Relaxed structures from a DFT study of SiCl4 adsorbed on fluorinated bixbyite In2O3(111), with 10.1 F per nm²

They can include metastable forms and reference structures, such as a clean host or a free molecule. Learned potentials proposed many of the starting structures, and made any amorphous part.

A slab (Cl4F18In48O63Si), relaxed in r2SCAN+rVV10 with the first 40 atoms held:
134
Lattice="14.3236 0 0 -7.1618 12.4046 0 0 0 30" pbc="T T F"
O -0.072 6.263 5
O 1.769 9.211 5
O -1.705 9.331 5
O 3.417 6.011 5.369
O -3.668 6.436 5.37
O 0.243 12.359 5.369
O 10.505 0.03 5.508
O 8.788 2.981 5.468
O 1.933 3.287 5.507
O 5.347 3.3 5.468
O 7.343 6.12 5.468
O 9.039 9.083 5.508
In -0.003 8.268 5.784
In 6.966 1.944 5.857
In 9.152 5.06 5.857
In 5.36 5.396 5.857
In -1.804 5.543 5.966
In 3.259 8.071 5.965
In -1.462 11.191 5.966
In 10.611 2.016 6.104
In 3.6 2.203 6.105
In 1.517 5.307 6.093
In 7.268 8.181 6.105
In -3.327 8.433 6.094
In 1.802 11.065 6.093
In 0.326 2.225 6.333
In -5.4 11.005 6.333
In 5.066 11.575 6.333
O 1.904 0.682 6.372
O 12.775 1.308 6.37
O 6.798 10.41 6.373
O 5.116 0.781 6.595
O 11.085 4.04 6.595
O 5.277 7.579 6.595
O -0.346 4.232 6.854
O 3.665 9.989 6.854
O -3.326 10.585 6.854
O 1.596 7.308 7.069
O -1.633 7.364 7.07
O 0.03 10.133 7.069
O 7.24 2.195 7.944
O 5.452 5.05 7.941
O 8.801 5.129 7.925
O 10.525 1.805 8.234
O 3.47 2.388 8.233
O 7.455 8.181 8.229
O -3.916 8.277 8.316
O 1.955 4.908 8.368
O 1.963 11.619 8.404
O 0.318 2.009 8.481
O -5.632 11.127 8.47
O 5.298 11.664 8.46
In 2.045 0.832 8.816
In 5.35 1.293 8.784
In 12.585 1.339 8.764
In 10.526 4.017 8.753
In 5.619 7.095 8.791
In 6.853 10.192 8.851
In 7.165 4.09 8.957
In 0.042 4.193 8.967
In -3.629 10.284 8.98
In 3.541 10.324 8.978
In 8.952 6.947 9.085
In 1.8 6.978 9.118
In -2.038 7.394 9.112
In 8.708 1.15 9.189
In 3.818 4.286 9.173
In 0.219 10.448 9.155
O -1.911 3.404 9.508
O 5.158 9.044 9.539
O -3.267 12.325 9.458
O -0.242 6.323 9.572
O -1.649 9.49 9.57
O 6.846 0.077 9.669
O 10.812 5.904 9.741
O 1.801 9.034 9.737
O 3.846 6.461 9.768
O 5.544 3.12 9.983
O 8.923 3.235 9.979
O 7.111 5.938 9.975
O 12.758 0.902 10.834
O 1.691 0.786 10.895
O 7.144 10.417 10.973
O 3.65 10.814 11.049
O 0.214 4.053 11.114
O 8.94 7.614 11.092
O -3.931 10.198 11.142
O 3.371 4.153 11.272
F 1.756 6.384 11.305
O 8.891 0.894 11.407
O -1.948 7.45 11.432
In -1.51 2.928 11.608
O 0.067 10.487 11.557
F 5.864 7.469 11.736
In -3.766 12.274 11.691
O 5.114 0.99 11.84
In -0.31 6.171 11.774
In -1.908 9.487 11.762
In 5.266 9.549 11.767
In -7.12 12.387 11.834
In 6.974 0.13 11.867
In 3.829 6.349 11.941
In -3.731 6.48 11.895
In 1.932 9.522 11.941
In 7.502 6.159 12.045
In 10.825 0.192 12.116
In 4.964 3.022 12.075
In 9.218 3.004 12.081
F -2.14 4.959 12.31
In 8.697 9.313 12.31
F 7.123 2.885 12.415
O 9.211 5.04 12.408
O 3.581 8.372 12.416
O 11.1 2.24 12.467
In 1.713 3.726 12.539
F 5.632 5.121 12.489
F 0.381 8.072 12.601
F 0.035 2.02 12.899
F 2.852 2.099 12.995
F -2.231 11.086 13.017
F -5.485 11.427 13.021
F 5.452 11.762 13
F -3.725 8.406 13.106
F 2.35 11.227 13.241
F 6.77 9.518 13.279
F 0.357 5.09 13.465
F 2.986 5.231 13.528
F 8.135 7.456 13.526
F 6.916 0.915 14.085
Cl 9.263 2.015 14.634
Cl 4.985 2.707 14.663
Si 7.125 2.283 15.046
Cl 7.457 4.36 15.172
Cl 6.979 1.55 16.932

A slab (Cl4F18In48O63Si), relaxed in r2SCAN+rVV10 with the first 40 atoms held:
134
Lattice="14.3236 0 0 -7.1618 12.4046 0 0 0 30" pbc="T T F"
O -0.072 6.263 5
O 1.769 9.211 5
O -1.705 9.331 5
O 3.417 6.011 5.369
O -3.668 6.436 5.37
O 0.243 12.359 5.369
O 10.505 0.03 5.508
O 8.788 2.981 5.468
O 1.933 3.287 5.507
O 5.347 3.3 5.468
O 7.343 6.12 5.468
O 9.039 9.083 5.508
In -0.003 8.268 5.784
In 6.966 1.944 5.857
In 9.152 5.06 5.857
In 5.36 5.396 5.857
In -1.804 5.543 5.966
In 3.259 8.071 5.965
In -1.462 11.191 5.966
In 10.611 2.016 6.104
In 3.6 2.203 6.105
In 1.517 5.307 6.093
In 7.268 8.181 6.105
In -3.327 8.433 6.094
In 1.802 11.065 6.093
In 0.326 2.225 6.333
In -5.4 11.005 6.333
In 5.066 11.575 6.333
O 1.904 0.682 6.372
O 12.775 1.308 6.37
O 6.798 10.41 6.373
O 5.116 0.781 6.595
O 11.085 4.04 6.595
O 5.277 7.579 6.595
O -0.346 4.232 6.854
O 3.665 9.989 6.854
O -3.326 10.585 6.854
O 1.596 7.308 7.069
O -1.633 7.364 7.07
O 0.03 10.133 7.069
O 7.24 2.199 7.919
O 5.429 5.049 7.938
O 8.796 5.145 7.923
O 10.557 1.812 8.213
O 3.436 2.372 8.216
O 7.463 8.17 8.236
O 1.981 11.611 8.348
O 1.904 4.913 8.365
O -3.931 8.286 8.362
O 0.313 1.999 8.504
O -5.605 11.139 8.485
O 5.313 11.678 8.468
In 5.359 1.282 8.741
In 12.585 1.348 8.785
In 10.51 4.029 8.762
In 5.612 7.083 8.81
In 6.867 10.193 8.829
In 2.057 0.836 8.852
In 7.155 4.073 8.952
In 0.013 4.184 8.993
In -3.583 10.29 8.983
In 3.561 10.324 8.975
In 8.737 1.152 9.099
In 3.77 4.292 9.136
In 8.925 6.935 9.147
In 1.762 6.991 9.117
In -2.073 7.386 9.12
In 0.254 10.484 9.14
O 5.186 9.049 9.518
O -3.225 12.328 9.502
O -1.94 3.4 9.556
O -0.283 6.327 9.593
O -1.586 9.475 9.567
O 6.857 0.108 9.667
O 3.795 6.476 9.739
O 1.82 9.054 9.728
O 10.787 5.912 9.768
O 5.474 3.089 9.904
O 8.91 3.225 9.946
O 7.087 5.889 9.974
O 12.77 0.933 10.889
O 1.799 0.814 10.958
O 7.185 10.455 10.953
O 3.733 10.779 11.048
O 9.097 0.818 11.162
O 0.164 4.055 11.152
O 3.278 4.147 11.212
O 8.813 7.533 11.199
O -3.819 10.176 11.15
F 1.691 6.487 11.321
O -2.038 7.463 11.495
O 0.169 10.568 11.527
F 5.809 7.402 11.593
In -1.586 2.95 11.685
In -1.702 9.482 11.736
In -3.628 12.267 11.713
In 0.105 0.017 11.83
In -0.37 6.179 11.786
In 5.34 9.489 11.759
In 7.162 0.213 11.868
In 3.77 6.391 11.914
In 2 9.573 11.917
O 5.243 1.019 12.036
In 4.935 3.055 11.969
In 10.525 6.449 11.959
In 10.92 0.179 12.084
In 9.131 2.893 12.071
F 7.049 3.509 12.057
In 7.405 5.936 12.073
In 8.778 9.38 12.167
O 9.253 4.936 12.413
F -2.158 4.958 12.359
F 0.252 8.186 12.538
O 3.596 8.401 12.454
O 11.044 2.208 12.63
In 1.687 3.739 12.572
F 5.36 5.135 12.558
F 0.081 2.035 12.921
F 3.058 2.237 13.04
F -2.183 11.001 13.035
F -5.43 11.44 13.006
F 5.562 11.657 12.979
F 6.946 9.246 13.192
F 2.392 11.291 13.22
F 7.949 1.514 13.346
F -4.053 8.251 13.253
F 0.295 5.131 13.483
F 2.872 5.3 13.491
F 7.394 6.601 13.918
Cl 5.242 3.232 14.916
Cl 3.655 0.327 15.376
Cl 1.939 3.196 15.633
Si 3.734 2.266 15.912
Cl 4.171 2.404 17.875

A slab (Cl4F18In48O63Si), relaxed in r2SCAN+rVV10 with the first 40 atoms held:
134
Lattice="14.3236 0 0 -7.1618 12.4046 0 0 0 30" pbc="T T F"
O -0.072 6.263 5
O 1.769 9.211 5
O -1.705 9.331 5
O 3.417 6.011 5.369
O -3.668 6.436 5.37
O 0.243 12.359 5.369
O 10.505 0.03 5.508
O 8.788 2.981 5.468
O 1.933 3.287 5.507
O 5.347 3.3 5.468
O 7.343 6.12 5.468
O 9.039 9.083 5.508
In -0.003 8.268 5.784
In 6.966 1.944 5.857
In 9.152 5.06 5.857
In 5.36 5.396 5.857
In -1.804 5.543 5.966
In 3.259 8.071 5.965
In -1.462 11.191 5.966
In 10.611 2.016 6.104
In 3.6 2.203 6.105
In 1.517 5.307 6.093
In 7.268 8.181 6.105
In -3.327 8.433 6.094
In 1.802 11.065 6.093
In 0.326 2.225 6.333
In -5.4 11.005 6.333
In 5.066 11.575 6.333
O 1.904 0.682 6.372
O 12.775 1.308 6.37
O 6.798 10.41 6.373
O 5.116 0.781 6.595
O 11.085 4.04 6.595
O 5.277 7.579 6.595
O -0.346 4.232 6.854
O 3.665 9.989 6.854
O -3.326 10.585 6.854
O 1.596 7.308 7.069
O -1.633 7.364 7.07
O 0.03 10.133 7.069
O 7.244 2.188 7.921
O 5.433 5.048 7.933
O 8.792 5.141 7.923
O 10.556 1.807 8.214
O 3.435 2.369 8.216
O 7.464 8.171 8.236
O 1.903 4.916 8.356
O -3.931 8.28 8.355
O 1.977 11.611 8.352
O 0.317 1.997 8.506
O -5.604 11.147 8.489
O 5.312 11.678 8.467
In 5.362 1.278 8.738
In 12.587 1.348 8.785
In 10.511 4.025 8.761
In 5.615 7.083 8.807
In 6.87 10.197 8.828
In 2.06 0.841 8.865
In 7.156 4.067 8.95
In 0.013 4.185 8.986
In -3.582 10.279 8.982
In 3.56 10.322 8.975
In 8.738 1.147 9.111
In 3.77 4.298 9.116
In 8.922 6.93 9.145
In 1.76 6.997 9.118
In -2.077 7.387 9.122
In 0.252 10.483 9.147
O 5.193 9.049 9.521
O -3.223 12.319 9.498
O -1.939 3.398 9.552
O -0.289 6.325 9.58
O -1.58 9.473 9.587
O 6.851 0.104 9.686
O 3.799 6.482 9.729
O 1.821 9.063 9.736
O 10.783 5.907 9.764
O 5.47 3.088 9.889
O 8.911 3.221 9.945
O 7.076 5.88 9.976
O 12.796 0.938 10.888
O 1.836 0.861 10.994
O 7.192 10.467 10.95
O 3.741 10.788 11.041
O 0.167 4.052 11.138
O -3.831 10.145 11.136
O 9.089 0.816 11.178
O 3.278 4.159 11.188
O 8.802 7.523 11.19
F 1.697 6.433 11.292
O -2.055 7.454 11.496
F 5.799 7.378 11.605
O 0.167 10.582 11.58
In -1.574 2.951 11.684
In 5.344 9.489 11.749
In -3.614 12.234 11.689
In 0.129 0.027 11.839
In -0.38 6.166 11.765
In -1.69 9.465 11.766
In 7.144 0.225 11.891
In 3.773 6.391 11.909
In 2.011 9.596 11.933
In 4.919 3.072 11.95
F 7.034 3.522 12.034
In 10.51 6.441 11.957
In 10.94 0.188 12.079
O 5.221 1.047 12.05
In 9.131 2.891 12.07
In 7.392 5.916 12.077
In 8.766 9.366 12.164
F -2.167 4.95 12.345
O 9.244 4.927 12.419
F 0.275 8.163 12.403
O 3.603 8.405 12.438
O 11.052 2.214 12.62
In 1.698 3.768 12.555
F 5.333 5.108 12.644
F 0.116 2.055 12.925
F -2.232 11.05 12.983
F -5.418 11.434 12.999
F 5.583 11.678 12.978
F 6.929 9.259 13.186
F 2.461 11.312 13.233
F 3.161 2.483 13.264
F -4.086 8.232 13.26
F 7.934 1.548 13.352
F 0.274 5.123 13.471
F 2.827 5.357 13.485
F 7.446 6.666 13.887
Cl -1.593 8.667 14.889
Cl 1.72 8.761 15.114
Cl -0.029 11.567 15.244
Si -0.002 9.611 15.752
Cl -0.157 9.42 17.749

A slab (Cl4F18In48O63Si), relaxed in r2SCAN+rVV10 with the first 40 atoms held:
134
Lattice="14.3236 0 0 -7.1618 12.4046 0 0 0 30" pbc="T T F"
O -0.072 6.263 5
O 1.769 9.211 5
O -1.705 9.331 5
O 3.417 6.011 5.369
O -3.668 6.436 5.37
O 0.243 12.359 5.369
O 10.505 0.03 5.508
O 8.788 2.981 5.468
O 1.933 3.287 5.507
O 5.347 3.3 5.468
O 7.343 6.12 5.468
O 9.039 9.083 5.508
In -0.003 8.268 5.784
In 6.966 1.944 5.857
In 9.152 5.06 5.857
In 5.36 5.396 5.857
In -1.804 5.543 5.966
In 3.259 8.071 5.965
In -1.462 11.191 5.966
In 10.611 2.016 6.104
In 3.6 2.203 6.105
In 1.517 5.307 6.093
In 7.268 8.181 6.105
In -3.327 8.433 6.094
In 1.802 11.065 6.093
In 0.326 2.225 6.333
In -5.4 11.005 6.333
In 5.066 11.575 6.333
O 1.904 0.682 6.372
O 12.775 1.308 6.37
O 6.798 10.41 6.373
O 5.116 0.781 6.595
O 11.085 4.04 6.595
O 5.277 7.579 6.595
O -0.346 4.232 6.854
O 3.665 9.989 6.854
O -3.326 10.585 6.854
O 1.596 7.308 7.069
O -1.633 7.364 7.07
O 0.03 10.133 7.069
O 7.239 2.194 7.919
O 5.435 5.05 7.935
O 8.794 5.144 7.926
O 10.556 1.808 8.214
O 3.438 2.376 8.217
O 7.465 8.17 8.239
O 1.906 4.916 8.36
O -3.934 8.281 8.354
O 1.977 11.608 8.351
O 0.318 1.997 8.505
O -5.606 11.149 8.489
O 5.312 11.675 8.468
In 5.358 1.286 8.735
In 12.587 1.347 8.784
In 10.509 4.027 8.771
In 5.615 7.085 8.806
In 6.87 10.195 8.829
In 2.059 0.844 8.864
In 7.159 4.073 8.95
In 0.012 4.185 8.989
In -3.584 10.283 8.975
In 3.561 10.322 8.975
In 8.735 1.147 9.103
In 3.774 4.301 9.121
In 1.762 6.992 9.117
In -2.081 7.376 9.12
In 0.25 10.478 9.142
In 8.928 6.932 9.157
O 5.193 9.047 9.53
O -3.226 12.326 9.491
O -1.936 3.395 9.552
O -0.285 6.326 9.59
O -1.589 9.464 9.568
O 6.845 0.103 9.67
O 3.801 6.483 9.738
O 1.822 9.054 9.728
O 10.785 5.91 9.772
O 5.475 3.093 9.898
O 8.902 3.211 9.944
O 7.075 5.889 9.981
O 12.799 0.933 10.885
O 1.835 0.866 10.993
O 7.193 10.465 10.953
O 3.734 10.78 11.045
O 0.177 4.05 11.141
O -3.827 10.171 11.131
O 9.081 0.805 11.169
O 3.288 4.173 11.198
O 8.824 7.532 11.205
F 1.692 6.49 11.312
O -2.043 7.451 11.503
O 0.159 10.559 11.526
F 5.806 7.383 11.638
In -1.571 2.942 11.684
In -1.716 9.467 11.739
In -3.615 12.24 11.69
In 0.127 0.026 11.835
In -0.371 6.176 11.782
In 5.337 9.491 11.757
In 7.133 0.203 11.863
In 3.775 6.388 11.919
In 1.994 9.57 11.918
O 5.214 1.039 12.042
In 4.924 3.071 11.956
In 10.521 6.452 12.001
In 10.92 0.172 12.081
In 9.12 2.873 12.075
F 7.031 3.509 12.072
In 7.402 5.921 12.077
In 8.764 9.378 12.169
F -2.158 4.936 12.306
O 9.245 4.917 12.358
O 3.595 8.403 12.447
F 0.251 8.18 12.539
O 11.043 2.197 12.598
In 1.701 3.761 12.556
F 5.354 5.12 12.663
F 0.126 2.046 12.929
F -2.175 11.022 13.009
F -5.416 11.445 13.001
F 5.569 11.677 12.977
F -4.006 8.348 13.225
F 6.924 9.278 13.195
F 2.401 11.28 13.222
F 7.905 1.493 13.34
F 3.169 2.476 13.261
F 0.283 5.122 13.473
F 2.834 5.342 13.49
F 7.609 6.717 13.865
Cl -3.289 6.189 15.063
Cl -1.694 3.283 15.313
Cl 9.313 3.349 15.35
Si 10.999 4.327 15.892
Cl 11.02 4.546 17.896

A slab (Cl4F18In48O63Si), relaxed in r2SCAN+rVV10 with the first 40 atoms held:
134
Lattice="14.3236 0 0 -7.1618 12.4046 0 0 0 30" pbc="T T F"
O -0.072 6.263 5
O 1.769 9.211 5
O -1.705 9.331 5
O 3.417 6.011 5.369
O -3.668 6.436 5.37
O 0.243 12.359 5.369
O 10.505 0.03 5.508
O 8.788 2.981 5.468
O 1.933 3.287 5.507
O 5.347 3.3 5.468
O 7.343 6.12 5.468
O 9.039 9.083 5.508
In -0.003 8.268 5.784
In 6.966 1.944 5.857
In 9.152 5.06 5.857
In 5.36 5.396 5.857
In -1.804 5.543 5.966
In 3.259 8.071 5.965
In -1.462 11.191 5.966
In 10.611 2.016 6.104
In 3.6 2.203 6.105
In 1.517 5.307 6.093
In 7.268 8.181 6.105
In -3.327 8.433 6.094
In 1.802 11.065 6.093
In 0.326 2.225 6.333
In -5.4 11.005 6.333
In 5.066 11.575 6.333
O 1.904 0.682 6.372
O 12.775 1.308 6.37
O 6.798 10.41 6.373
O 5.116 0.781 6.595
O 11.085 4.04 6.595
O 5.277 7.579 6.595
O -0.346 4.232 6.854
O 3.665 9.989 6.854
O -3.326 10.585 6.854
O 1.596 7.308 7.069
O -1.633 7.364 7.07
O 0.03 10.133 7.069
O 7.266 2.199 7.941
O 5.477 5.061 7.946
O 8.814 5.127 7.946
O 10.523 1.819 8.229
O 3.464 2.394 8.216
O 1.924 4.91 8.343
O 7.471 8.158 8.251
O -3.944 8.269 8.37
O 1.971 11.612 8.367
O 0.318 1.993 8.483
O -5.619 11.144 8.476
O 5.3 11.675 8.46
In 5.358 1.304 8.748
In 2.053 0.853 8.828
In 12.579 1.349 8.772
In 10.514 4.014 8.816
In 5.621 7.088 8.805
In 6.859 10.2 8.816
In -3.588 10.293 8.946
In 7.199 4.074 8.989
In 0.028 4.173 8.986
In 3.545 10.31 8.964
In 3.796 4.31 9.124
In 1.767 6.978 9.101
In -2.072 7.375 9.124
In 0.244 10.448 9.136
In 8.73 1.146 9.164
In 8.931 6.926 9.183
O -3.252 12.339 9.445
O -1.921 3.382 9.524
O 5.193 9.052 9.52
O -1.624 9.48 9.538
O 6.819 0.068 9.633
O -0.281 6.308 9.572
O 3.815 6.481 9.731
O 1.817 9.032 9.719
O 10.747 5.924 9.831
O 5.527 3.122 9.923
O 7.121 5.901 10.026
O 8.933 3.252 10.088
O 1.78 0.888 10.947
O 12.802 0.902 10.854
O 7.201 10.445 10.942
O 3.696 10.758 11.022
O 0.218 3.99 11.111
O -3.867 10.214 11.083
O 8.974 0.769 11.242
O 3.297 4.156 11.184
F 1.707 6.449 11.258
O 8.833 7.452 11.337
O -1.97 7.493 11.453
O 0.113 10.482 11.5
F 5.784 7.397 11.601
In -3.686 12.291 11.639
In -1.546 2.912 11.682
In -1.812 9.499 11.723
In 0.104 0.021 11.816
In 6.993 0.107 11.807
In -0.33 6.178 11.77
In 5.316 9.51 11.752
O 5.126 1.079 11.868
In 3.741 6.387 11.919
In 1.964 9.531 11.928
In 10.881 0.135 12.044
In 4.954 3.1 11.971
F -2.112 4.951 11.984
In -3.706 6.518 12.029
F 7.161 3.806 12.088
In 7.337 6.013 12.125
In 8.771 9.418 12.147
In 9.046 2.781 12.253
O 3.598 8.397 12.44
O 11.026 2.142 12.451
In 1.709 3.723 12.542
F 0.36 8.112 12.577
F 5.284 5.117 12.664
F 0.117 1.99 12.926
F -2.148 11.138 12.925
F 5.539 11.593 12.925
O 9.666 4.856 12.965
F -5.431 11.475 12.984
F -3.879 8.558 13.135
F 7.431 1.522 13.21
F 6.943 9.23 13.165
F 2.384 11.237 13.213
F 3.185 2.465 13.259
F 0.277 5.084 13.429
F 2.8 5.335 13.475
F -3.083 6.217 14.112
Cl 7.385 6.548 14.384
Si 10.378 4.771 14.528
Cl 12.163 3.711 14.766
Cl 9.098 2.971 14.868
Cl 9.865 5.566 16.347

A slab (Cl4F18In48O63Si), relaxed in r2SCAN+rVV10 with the first 40 atoms held:
134
Lattice="14.3236 0 0 -7.1618 12.4046 0 0 0 30" pbc="T T F"
O -0.072 6.263 5
O 1.769 9.211 5
O -1.705 9.331 5
O 3.417 6.011 5.369
O -3.668 6.436 5.37
O 0.243 12.359 5.369
O 10.505 0.03 5.508
O 8.788 2.981 5.468
O 1.933 3.287 5.507
O 5.347 3.3 5.468
O 7.343 6.12 5.468
O 9.039 9.083 5.508
In -0.003 8.268 5.784
In 6.966 1.944 5.857
In 9.152 5.06 5.857
In 5.36 5.396 5.857
In -1.804 5.543 5.966
In 3.259 8.071 5.965
In -1.462 11.191 5.966
In 10.611 2.016 6.104
In 3.6 2.203 6.105
In 1.517 5.307 6.093
In 7.268 8.181 6.105
In -3.327 8.433 6.094
In 1.802 11.065 6.093
In 0.326 2.225 6.333
In -5.4 11.005 6.333
In 5.066 11.575 6.333
O 1.904 0.682 6.372
O 12.775 1.308 6.37
O 6.798 10.41 6.373
O 5.116 0.781 6.595
O 11.085 4.04 6.595
O 5.277 7.579 6.595
O -0.346 4.232 6.854
O 3.665 9.989 6.854
O -3.326 10.585 6.854
O 1.596 7.308 7.069
O -1.633 7.364 7.07
O 0.03 10.133 7.069
O 7.212 2.205 7.932
O 8.798 5.151 7.913
O 5.415 5.035 7.956
O 10.547 1.811 8.206
O 3.464 2.366 8.226
O 7.451 8.188 8.226
O -3.915 8.304 8.327
O 1.955 4.892 8.389
O 1.953 11.606 8.355
O 0.301 2.012 8.479
O -5.617 11.13 8.478
O 5.301 11.675 8.471
In 10.53 4.044 8.742
In 2.031 0.84 8.812
In 5.353 1.281 8.787
In 12.579 1.353 8.769
In 5.612 7.081 8.808
In 6.851 10.186 8.84
In 7.154 4.098 8.966
In 0.037 4.178 9.001
In -3.622 10.31 9.007
In 3.539 10.329 8.969
In 8.716 1.163 9.074
In 1.806 6.951 9.11
In 8.957 6.961 9.079
In -2.036 7.399 9.114
In 0.222 10.457 9.139
In 3.788 4.231 9.237
O -1.93 3.406 9.541
O 5.137 9.04 9.508
O -1.659 9.499 9.549
O -0.244 6.313 9.581
O -3.276 12.369 9.563
O 6.857 0.106 9.728
O 10.825 5.922 9.738
O 1.844 9.007 9.698
O 3.862 6.389 9.842
O 8.93 3.266 9.918
O 7.12 5.951 9.944
O 5.528 3.088 9.995
O 1.593 0.794 10.864
O 12.691 0.933 10.866
O 7.131 10.43 10.96
O 9.115 0.879 11.115
O 8.958 7.616 11.084
O 3.654 10.792 11.069
O 0.204 4.017 11.157
O -3.856 10.261 11.223
O 3.295 3.799 11.306
F 1.769 6.384 11.278
O 0.117 10.422 11.401
O -1.927 7.472 11.454
F 5.947 7.559 11.616
In -1.594 2.971 11.662
In -1.868 9.509 11.744
In -3.875 12.348 11.736
F 5.235 1.002 11.808
In -0.289 6.16 11.785
In 5.291 9.566 11.761
In 7.334 0.029 11.91
F 7.161 3.784 11.93
In -3.714 6.495 11.911
In 1.952 9.499 11.882
In 7.154 12.381 11.854
In 10.892 0.244 12.016
In 9.142 2.984 12.023
In 7.511 6.075 12.011
In 3.804 6.481 11.98
In 5.122 3.173 12.12
F -2.123 4.981 12.337
In 8.668 9.258 12.338
O 9.297 5.041 12.459
O 3.606 8.454 12.506
O 11.011 2.268 12.616
In 1.705 3.602 12.63
F 5.488 5.384 12.567
F 0.435 8.075 12.6
F -0.057 2.001 12.903
F -5.534 11.334 12.998
F 5.421 11.753 13.015
F -3.796 8.376 13.147
F 2.023 11.406 13.066
O 2.72 1.502 13.247
F 7.764 1.623 13.155
F 6.764 9.542 13.299
F 2.93 5.284 13.421
F 0.343 5.108 13.467
F 8.041 7.403 13.501
Cl -1.892 11.179 13.561
Cl 5.27 2.974 14.449
Si 2.261 1.308 14.777
F 0.907 0.508 14.929
Cl 1.748 3.226 15.359
Cl 3.533 0.447 16.065
